Relaxed structures from a DFT study of Sc on In's site at the intrinsic stacking fault on (111) in InSb (F-43m)

They can include metastable forms, forms that only their symmetry keeps from distorting, and reference structures, such as a clean host or a free molecule. Many lattices were held, and may come from another functional. Learned potentials proposed many of the starting structures, and made any amorphous part.

A periodic cell with the fault and a point defect at one site (59 In, 60 Sb and 1 Sc atoms), relaxed in r2SCAN:
120
Lattice="13.928 -8.0413 0 0 16.0826 0 0 0 18.9736" pbc="T T T"
Sb 13.926 -8.042 2.835
Sb 6.963 -4.02 2.831
Sb 11.606 -4.02 2.831
Sb 4.642 0.005 2.836
Sb 9.286 0 2.835
Sb 2.325 4.018 2.836
Sb 6.959 4.018 2.836
Sb 11.605 4.021 2.831
Sb -0.001 8.041 2.831
Sb 4.642 8.042 2.835
Sb 9.285 8.041 2.831
Sb 2.321 12.062 2.831
In 9.285 -5.361 3.774
In 2.323 -1.341 3.775
In 6.962 -1.34 3.775
In 11.607 -1.34 3.777
In 0 2.683 3.775
In 4.642 2.681 3.799
In 9.285 2.682 3.775
In 2.32 6.7 3.775
In 6.965 6.701 3.775
In 11.605 6.701 3.777
In -0.001 10.722 3.774
In 4.642 10.723 3.777
Sb 9.284 -5.361 6.618
Sb 13.921 -5.357 6.618
Sb 6.962 -1.347 6.618
Sb 11.606 -1.34 6.621
Sb 4.641 2.68 6.643
Sb 9.289 2.685 6.617
Sb 2.314 6.704 6.618
Sb 6.969 6.703 6.617
Sb 11.606 6.701 6.621
Sb -0.001 10.721 6.617
Sb 4.642 10.723 6.621
Sb 2.321 14.735 6.617
In 11.604 -6.7 7.569
In 4.642 -2.681 7.576
In 9.286 -2.682 7.568
In 13.926 -2.68 7.576
In 2.303 1.331 7.571
In 6.98 1.331 7.572
In 11.606 1.341 7.568
In 4.641 5.38 7.572
In 9.287 5.362 7.575
In 13.927 5.359 7.568
In 2.321 9.384 7.569
In 6.964 9.382 7.568
Sb 4.642 -2.674 10.429
Sb 9.294 -2.689 10.423
Sb 2.304 1.33 10.421
Sb 6.975 1.334 10.422
Sb 11.617 1.335 10.423
Sb 0.005 5.358 10.43
Sb 4.642 5.375 10.422
Sb 9.279 5.358 10.429
Sb 13.917 5.353 10.423
Sb 2.317 9.394 10.423
Sb 6.964 9.394 10.423
Sb 11.594 9.377 10.423
Sc 4.637 2.68 11.348
In 9.284 -5.361 11.385
In 13.912 -5.37 11.375
In 6.978 -1.347 11.375
In 11.61 -1.344 11.379
In 9.298 2.671 11.374
In 13.925 2.681 11.385
In 2.323 6.718 11.374
In 6.962 6.718 11.374
In 11.6 6.698 11.379
In 4.64 10.726 11.379
In 2.305 14.734 11.375
Sb 9.285 -5.36 14.237
Sb 2.318 -1.336 14.231
Sb 6.966 -1.336 14.23
Sb 11.609 -1.341 14.233
Sb 0.002 2.676 14.231
Sb 4.643 2.681 14.205
Sb 9.283 2.677 14.23
Sb 2.326 6.702 14.231
Sb 6.959 6.701 14.23
Sb 11.606 6.701 14.233
Sb 0 10.722 14.237
Sb 4.643 10.725 14.233
In 11.608 -6.701 15.179
In 4.642 -2.675 15.173
In 9.286 -2.677 15.179
In 2.329 1.345 15.187
In 6.958 1.344 15.187
In 11.604 1.34 15.179
In 0.004 5.359 15.173
In 4.642 5.354 15.187
In 9.283 5.36 15.173
In 2.324 9.381 15.178
In 6.962 9.38 15.179
In 0.001 13.404 15.179
Sb 11.605 -6.701 18.022
Sb 4.642 -2.677 18.018
Sb 9.286 -2.681 18.021
Sb 2.318 1.339 18.028
Sb 6.966 1.339 18.028
Sb 11.607 1.34 18.021
Sb 0.002 5.36 18.018
Sb 4.642 5.364 18.028
Sb 9.282 5.359 18.018
Sb 13.926 5.361 18.022
Sb 2.321 9.383 18.021
Sb 6.963 9.383 18.022
In 6.963 -4.019 18.964
In 11.608 -4.02 18.964
In 4.643 0.002 18.969
In 9.289 -0.002 18.969
In 2.322 4.02 18.969
In 6.963 4.02 18.969
In 11.604 4.021 18.964
In 0.001 8.04 18.964
In 4.642 8.045 18.969
In 9.284 8.04 18.963
In 13.924 8.04 18.969
In 2.322 12.064 18.964

A periodic cell with the fault and a point defect at one site (59 In, 60 Sb and 1 Sc atoms), relaxed in r2SCAN:
120
Lattice="13.928 -8.0413 0 0 16.0826 0 0 0 18.9736" pbc="T T T"
Sb 6.963 -4.018 2.833
Sb 11.598 -4.016 2.824
Sb 0.002 0.002 2.837
Sb 4.638 0.002 2.835
Sb 9.283 -0.001 2.833
Sb 2.32 4.017 2.836
Sb 6.971 4.025 2.822
Sb 11.606 4.022 2.833
Sb 0.001 8.041 2.833
Sb 4.641 8.04 2.832
Sb 9.286 8.04 2.833
Sb 2.321 12.053 2.823
In 13.914 -5.353 3.776
In 6.96 -1.338 3.779
In 11.606 -1.338 3.775
In 4.655 2.689 3.774
In 9.286 2.68 3.775
In 13.926 2.68 3.775
In 2.321 6.698 3.779
In 6.963 6.703 3.775
In 11.609 6.703 3.779
In 4.644 10.721 3.775
In 9.283 10.721 3.776
In 2.321 14.728 3.775
Sb 9.277 -5.356 6.619
Sb 13.927 -5.36 6.619
Sb 2.32 -1.34 6.617
Sb 6.957 -1.337 6.623
Sb 11.599 -1.334 6.619
Sb 4.645 2.683 6.617
Sb 9.293 2.684 6.618
Sb 2.32 6.696 6.622
Sb 6.971 6.706 6.618
Sb 11.611 6.704 6.622
Sb -0.001 10.713 6.619
Sb 4.645 10.713 6.618
In 11.598 -6.691 7.566
In 9.28 -2.677 7.571
In 13.914 -2.678 7.565
Sc 2.322 1.343 7.584
In 6.972 1.35 7.565
In 11.606 1.342 7.575
In 4.654 5.365 7.565
In 9.29 5.364 7.571
In 2.322 9.377 7.571
In 6.964 9.381 7.575
In 0.004 13.39 7.565
In 4.637 13.39 7.565
Sb 11.609 -6.698 10.423
Sb 9.282 -2.68 10.425
Sb 13.925 -2.684 10.422
Sb 2.319 1.34 10.428
Sb 6.96 1.345 10.422
Sb 11.606 1.34 10.427
Sb 4.644 5.357 10.422
Sb 9.285 5.361 10.425
Sb 2.32 9.38 10.425
Sb 6.963 9.382 10.427
Sb 0.004 13.403 10.422
Sb 4.637 13.402 10.422
In 9.286 -5.362 11.376
In 13.926 -5.36 11.395
In 2.32 -1.341 11.394
In 6.959 -1.338 11.371
In 11.605 -1.342 11.376
In 4.64 2.68 11.394
In 9.283 2.679 11.376
In 2.32 6.697 11.37
In 6.962 6.7 11.376
In 11.608 6.702 11.371
In 0 10.724 11.376
In 4.64 10.722 11.376
Sb 9.284 -5.36 14.231
Sb 13.923 -5.358 14.245
Sb 6.964 -1.34 14.227
Sb 11.607 -1.339 14.231
Sb 4.647 2.684 14.244
Sb 9.285 2.681 14.231
Sb 2.321 6.701 14.226
Sb 6.964 6.701 14.231
Sb 11.607 6.702 14.227
Sb 0 10.721 14.231
Sb 4.643 10.722 14.231
Sb 2.321 14.738 14.245
In 4.647 -2.681 15.181
In 9.285 -2.679 15.175
In 2.322 1.341 15.177
In 6.968 1.337 15.181
In 11.606 1.341 15.177
In 0.001 5.366 15.181
In 4.642 5.367 15.181
In 9.287 5.362 15.174
In 13.923 5.358 15.181
In 2.323 9.381 15.175
In 6.964 9.381 15.177
In 11.602 9.379 15.182
Sb 4.644 -2.68 18.023
Sb 9.282 -2.679 18.018
Sb 2.32 1.34 18.021
Sb 6.964 1.338 18.023
Sb 11.606 1.34 18.02
Sb 0.001 5.363 18.023
Sb 4.64 5.363 18.022
Sb 9.288 5.362 18.017
Sb 13.925 5.361 18.023
Sb 2.321 9.379 18.017
Sb 6.964 9.382 18.02
Sb 11.606 9.38 18.024
In 6.964 -4.021 18.967
In 11.604 -4.019 18.958
In 0.001 0.001 18.97
In 4.641 0.001 18.969
In 9.286 0 18.966
In 2.321 4.019 18.969
In 6.966 4.022 18.957
In 11.606 4.02 18.966
In 0 8.043 18.967
In 4.643 8.043 18.966
In 9.284 8.041 18.966
In 2.321 12.06 18.957

A periodic cell with the fault and a point defect at one site (59 In, 60 Sb and 1 Sc atoms), relaxed in r2SCAN:
120
Lattice="13.928 -8.0413 0 0 16.0826 0 0 0 18.9736" pbc="T T T"
Sb 6.962 -4.021 2.833
Sb 11.606 -4.022 2.833
Sb 4.642 -0.001 2.836
Sb 9.284 0 2.833
Sb 13.926 0 2.833
Sb 2.32 4.022 2.836
Sb 6.961 4.02 2.834
Sb 11.605 4.02 2.833
Sb 4.641 8.042 2.833
Sb 9.283 8.042 2.833
Sb 13.925 8.041 2.837
Sb 2.32 12.063 2.833
In 9.285 -5.36 3.777
In 2.32 -1.339 3.781
In 6.965 -1.341 3.777
In 11.605 -1.341 3.777
In 0 2.68 3.781
In 4.64 2.68 3.78
In 9.284 2.681 3.777
In 2.32 6.704 3.777
In 6.963 6.701 3.777
In 11.603 6.7 3.777
In -0.001 10.722 3.777
In 4.64 10.722 3.777
Sb 9.283 -5.361 6.62
Sb 2.319 -1.335 6.625
Sb 6.965 -1.343 6.619
Sb 11.605 -1.34 6.62
Sb 0.002 2.677 6.625
Sb 4.637 2.678 6.625
Sb 9.283 2.68 6.62
Sb 13.926 2.68 6.62
Sb 2.319 6.704 6.619
Sb 6.962 6.701 6.62
Sb 11.602 6.699 6.619
Sb 4.641 10.722 6.62
In 4.641 -2.68 7.568
In 9.286 -2.681 7.571
In 2.321 1.341 7.594
In 6.963 1.339 7.567
In 11.605 1.341 7.57
In -0.001 5.361 7.568
In 4.64 5.362 7.567
In 9.283 5.361 7.571
In 13.926 5.361 7.568
In 2.32 9.383 7.571
In 6.962 9.381 7.57
In 11.604 9.381 7.568
Sb 4.647 -2.683 10.422
Sb 9.283 -2.681 10.425
Sb 2.32 1.34 10.449
Sb 6.967 1.336 10.422
Sb 11.606 1.34 10.424
Sb -0.001 5.367 10.422
Sb 4.64 5.368 10.422
Sb 9.282 5.36 10.425
Sb 13.92 5.359 10.422
Sb 2.319 9.382 10.425
Sb 6.962 9.382 10.424
Sb 11.6 9.377 10.422
In 13.909 -5.351 11.378
In 6.963 -1.341 11.382
In 11.603 -1.34 11.376
In 4.657 2.691 11.378
In 9.285 2.679 11.376
In 13.925 2.681 11.376
In 2.319 6.703 11.382
In 6.962 6.703 11.376
In 11.601 6.699 11.382
In 4.64 10.72 11.376
In 9.283 10.721 11.376
In 2.32 14.723 11.379
Sb 13.908 -5.349 14.228
Sb 6.958 -1.337 14.235
Sb 11.596 -1.331 14.23
Sb 4.664 2.694 14.229
Sb 9.296 2.687 14.23
Sb 13.925 2.668 14.231
Sb 2.32 6.696 14.235
Sb 6.973 6.709 14.23
Sb 11.611 6.705 14.235
Sb 4.644 10.71 14.23
Sb 9.273 10.727 14.231
Sb 2.32 14.722 14.229
Sc 2.323 1.344 15.128
In 11.591 -6.692 15.176
In 9.28 -2.677 15.18
In 13.911 -2.671 15.176
In 6.98 1.349 15.177
In 11.605 1.342 15.185
In 4.657 5.372 15.177
In 9.29 5.365 15.181
In 2.321 9.377 15.181
In 6.963 9.382 15.185
In -0.001 13.385 15.176
In 4.641 13.385 15.176
Sb 11.609 -6.701 18.021
Sb 4.639 -2.677 18.022
Sb 9.284 -2.68 18.023
Sb 2.32 1.34 17.987
Sb 6.959 1.34 18.022
Sb 11.606 1.341 18.026
Sb 0.001 5.358 18.022
Sb 4.639 5.359 18.022
Sb 9.284 5.361 18.024
Sb 2.32 9.382 18.023
Sb 6.963 9.382 18.026
Sb 0 13.406 18.021
In 6.96 -4.017 18.966
In 11.606 -4.021 18.966
In 0.01 0.007 18.971
In 4.632 0.006 18.971
In 9.282 0.002 18.966
In 2.32 4.009 18.971
In 6.962 4.021 18.967
In 11.608 4.024 18.966
In 0 8.038 18.966
In 4.641 8.039 18.966
In 9.288 8.043 18.966
In 2.32 12.064 18.966

A periodic cell with the fault and a point defect at one site (59 In, 60 Sb and 1 Sc atoms), relaxed in r2SCAN:
120
Lattice="13.928 -8.0413 0 0 16.0826 0 0 0 18.9736" pbc="T T T"
Sb 11.598 -4.016 2.832
Sb 0.004 0.002 2.834
Sb 4.641 -0.005 2.827
Sb 9.279 0.003 2.833
Sb 13.92 0.005 2.832
Sb 2.316 4.023 2.828
Sb 6.964 4.021 2.829
Sb 11.614 4.023 2.832
Sb 4.642 8.035 2.833
Sb 9.293 8.046 2.832
Sb 2.321 12.052 2.832
Sb 6.966 12.053 2.832
In 9.285 -5.361 3.782
In 13.919 -5.352 3.772
In 6.96 -1.352 3.772
In 11.6 -1.336 3.779
Sc 4.638 2.679 3.777
In 9.292 2.69 3.772
In 2.309 6.704 3.772
In 6.976 6.703 3.772
In 11.611 6.703 3.779
In -0.001 10.722 3.782
In 4.643 10.715 3.778
In 2.324 14.73 3.772
Sb 9.286 -5.36 6.624
Sb 2.323 -1.336 6.619
Sb 6.961 -1.336 6.619
Sb 11.606 -1.339 6.622
Sb 0.004 2.681 6.619
Sb 4.642 2.681 6.624
Sb 9.28 2.681 6.619
Sb 2.322 6.697 6.619
Sb 6.962 6.697 6.619
Sb 11.608 6.701 6.622
Sb 0 10.721 6.624
Sb 4.644 10.721 6.621
In 11.61 -6.699 7.568
In 4.642 -2.679 7.569
In 9.282 -2.677 7.569
In 2.324 1.342 7.587
In 6.962 1.342 7.586
In 11.603 1.343 7.568
In 0 5.36 7.569
In 4.642 5.359 7.586
In 9.286 5.361 7.569
In 2.323 9.378 7.568
In 6.965 9.377 7.568
In 0.004 13.404 7.568
Sb 11.607 -6.701 10.424
Sb 9.284 -2.681 10.424
Sb 13.926 -2.679 10.425
Sb 2.315 1.337 10.436
Sb 6.968 1.338 10.435
Sb 11.607 1.34 10.424
Sb 4.643 5.366 10.436
Sb 9.286 5.361 10.424
Sb 2.32 9.381 10.423
Sb 6.965 9.382 10.423
Sb 0 13.402 10.423
Sb 4.643 13.4 10.424
In 9.286 -5.361 11.375
In 13.923 -5.357 11.381
In 6.963 -1.345 11.38
In 11.604 -1.34 11.376
In 4.641 2.68 11.373
In 9.289 2.682 11.38
In 2.316 6.703 11.381
In 6.968 6.704 11.38
In 11.607 6.701 11.375
In -0.001 10.722 11.376
In 4.641 10.719 11.375
In 2.321 14.736 11.38
Sb 9.286 -5.36 14.23
Sb 2.322 -1.34 14.233
Sb 6.964 -1.341 14.233
Sb 11.605 -1.337 14.23
Sb 0 2.682 14.234
Sb 4.644 2.682 14.229
Sb 9.286 2.682 14.233
Sb 2.32 6.702 14.234
Sb 6.966 6.702 14.233
Sb 11.611 6.704 14.229
Sb 0.001 10.722 14.23
Sb 4.644 10.719 14.229
In 11.607 -6.699 15.178
In 9.286 -2.68 15.178
In 13.925 -2.678 15.175
In 2.324 1.342 15.179
In 6.964 1.341 15.178
In 11.607 1.343 15.178
In 4.643 5.361 15.179
In 9.291 5.364 15.174
In 2.323 9.383 15.178
In 6.967 9.381 15.178
In 0.002 13.401 15.178
In 4.643 13.399 15.174
Sb 11.608 -6.701 18.021
Sb 9.285 -2.678 18.021
Sb 13.918 -2.674 18.015
Sb 2.323 1.342 18.022
Sb 6.961 1.342 18.021
Sb 11.604 1.34 18.021
Sb 4.642 5.359 18.022
Sb 9.295 5.366 18.013
Sb 2.323 9.38 18.021
Sb 6.964 9.381 18.021
Sb 0.001 13.403 18.021
Sb 4.643 13.391 18.014
In 6.967 -4.022 18.965
In 11.604 -4.022 18.965
In 0.003 0.001 18.967
In 4.642 -0.015 18.96
In 9.282 0.002 18.967
In 2.308 4.029 18.961
In 6.977 4.029 18.961
In 11.609 4.02 18.965
In 0 8.045 18.965
In 4.643 8.039 18.967
In 9.286 8.044 18.965
In 2.32 12.061 18.965

A periodic cell with the fault and a point defect at one site (59 In, 60 Sb and 1 Sc atoms), relaxed in r2SCAN:
120
Lattice="13.928 -8.0413 0 0 16.0826 0 0 0 18.9736" pbc="T T T"
Sb 6.963 -4.021 2.834
Sb 11.608 -4.024 2.831
Sb -0.001 0 2.829
Sb 4.638 0 2.832
Sb 9.284 0 2.837
Sb 2.318 4.018 2.832
Sb 6.963 4.021 2.834
Sb 11.607 4.025 2.83
Sb -0.001 8.041 2.833
Sb 4.642 8.041 2.837
Sb 9.289 8.041 2.831
Sb 2.319 12.066 2.831
In 9.286 -5.362 3.775
In 2.317 -1.338 3.791
In 6.96 -1.339 3.776
In 11.607 -1.344 3.776
In -0.001 2.676 3.79
In 4.641 2.68 3.776
In 9.287 2.683 3.776
In 2.32 6.698 3.776
In 6.967 6.702 3.776
In 11.61 6.704 3.79
In -0.001 10.724 3.775
In 4.639 10.725 3.776
Sb 9.283 -5.361 6.619
Sb 13.926 -5.357 6.63
Sb 2.323 -1.342 6.63
Sb 6.963 -1.342 6.62
Sb 11.606 -1.34 6.619
Sb 4.641 2.681 6.62
Sb 9.282 2.68 6.619
Sb 13.927 2.68 6.619
Sb 2.319 6.702 6.619
Sb 6.962 6.7 6.619
Sb 11.601 6.699 6.63
Sb 4.642 10.722 6.62
In 11.604 -6.7 7.572
In 4.646 -2.683 7.575
In 9.286 -2.68 7.568
In 2.322 1.341 7.572
In 6.963 1.339 7.568
In 11.604 1.341 7.568
In -0.001 5.366 7.575
In 4.64 5.362 7.568
In 9.28 5.358 7.574
In 2.321 9.383 7.568
In 6.963 9.38 7.568
In -0.001 13.4 7.572
Sb 11.605 -6.701 10.426
Sb 4.643 -2.682 10.428
Sb 9.283 -2.679 10.423
Sb 13.926 -2.678 10.428
Sb 2.32 1.34 10.427
Sb 6.964 1.34 10.423
Sb 11.604 1.339 10.422
Sb 4.642 5.362 10.423
Sb 9.282 5.359 10.427
Sb 13.926 5.36 10.426
Sb 2.321 9.38 10.422
Sb 6.961 9.381 10.423
In 9.281 -5.36 11.372
In 13.926 -5.36 11.38
In 6.962 -1.339 11.378
In 11.603 -1.341 11.377
In 4.643 2.681 11.372
In 9.284 2.679 11.377
In 13.926 2.677 11.371
In 2.321 6.7 11.377
In 6.961 6.702 11.377
In 11.604 6.7 11.379
In 4.64 10.72 11.377
In 2.32 14.741 11.38
Sb 9.275 -5.355 14.224
Sb 2.317 -1.338 14.235
Sb 6.961 -1.341 14.232
Sb 11.607 -1.341 14.232
Sb 0 2.677 14.235
Sb 4.652 2.686 14.224
Sb 9.285 2.682 14.231
Sb 2.319 6.7 14.232
Sb 6.965 6.701 14.231
Sb 11.61 6.703 14.234
Sb 0 10.711 14.223
Sb 4.642 10.723 14.232
In 11.592 -6.692 15.175
In 4.638 -2.678 15.179
In 9.285 -2.677 15.177
In 2.336 1.349 15.176
In 6.966 1.339 15.177
In 11.604 1.34 15.177
In -0.001 5.358 15.179
In 4.642 5.365 15.177
In 9.289 5.363 15.178
In 2.324 9.381 15.177
In 6.962 9.38 15.177
In 0 13.386 15.175
Sb 11.598 -6.697 18.018
Sb 4.637 -2.678 18.022
Sb 9.276 -2.674 18.02
Sb 2.328 1.345 18.019
Sb 6.971 1.344 18.02
Sb 11.604 1.33 18.02
Sb -0.001 5.356 18.022
Sb 4.65 5.366 18.02
Sb 9.288 5.363 18.021
Sb 2.322 9.371 18.02
Sb 6.954 9.385 18.02
Sb -0.001 13.393 18.018
Sc 13.926 -8.041 18.953
In 6.958 -4.018 18.968
In 11.593 -4.016 18.961
In 4.652 0.008 18.962
In 9.284 0 18.972
In 2.332 4.026 18.962
In 6.968 4.023 18.968
In 11.608 4.008 18.961
In -0.001 8.036 18.967
In 4.642 8.041 18.972
In 9.275 8.049 18.961
In 2.319 12.049 18.962
